Relaxed crystal structures

ScNiGe (Pnma), relaxed in r2SCAN:
{"group": "Pnma", "cell": {"a": 6.464, "b": 4.064, "c": 7.034}, "sites": [["Sc", "4c", 0.0063, 0.25, 0.2078], ["Ni", "4c", 0.3126, 0.25, 0.9207], ["Ge", "4c", 0.2044, 0.25, 0.5927]]}

ScInSn (Cmcm), relaxed in r2SCAN:
{"group": "Cmcm", "cell": {"a": 4.268, "b": 15.475, "c": 4.214}, "sites": [["Sc", "4c", 0, 0.089, 0.25], ["In", "4c", 0, 0.7449, 0.25], ["Sn", "4c", 0, 0.4284, 0.25]]}

ScNiCu (Cmcm), relaxed in r2SCAN:
{"group": "Cmcm", "cell": {"a": 3.939, "b": 8.754, "c": 5.051}, "sites": [["Sc", "4c", 0, 0.2937, 0.25], ["Ni", "4c", 0, 0.5885, 0.25], ["Cu", "4a", 0, 0, 0]]}

ScNiCu (Pnma), relaxed in r2SCAN:
{"group": "Pnma", "cell": {"a": 6.297, "b": 3.706, "c": 7.493}, "sites": [["Sc", "4c", -0.0421, 0.25, 0.1842], ["Cu", "4c", 0.365, 0.25, 0.9385], ["Ni", "4c", 0.2472, 0.25, 0.6248]]}

ScInSn (Cmcm), relaxed in r2SCAN:
{"group": "Cmcm", "cell": {"a": 4.369, "b": 10.926, "c": 6.007}, "sites": [["Sc", "4c", 0, 0.3435, 0.25], ["In", "4a", 0, 0, 0], ["Sn", "4c", 0, 0.6523, 0.25]]}

YInSn (Cmcm), relaxed in r2SCAN:
{"group": "Cmcm", "cell": {"a": 4.503, "b": 11.233, "c": 6.238}, "sites": [["Y", "4c", 0, 0.3342, 0.25], ["In", "4a", 0, 0, 0], ["Sn", "4c", 0, 0.6349, 0.25]]}
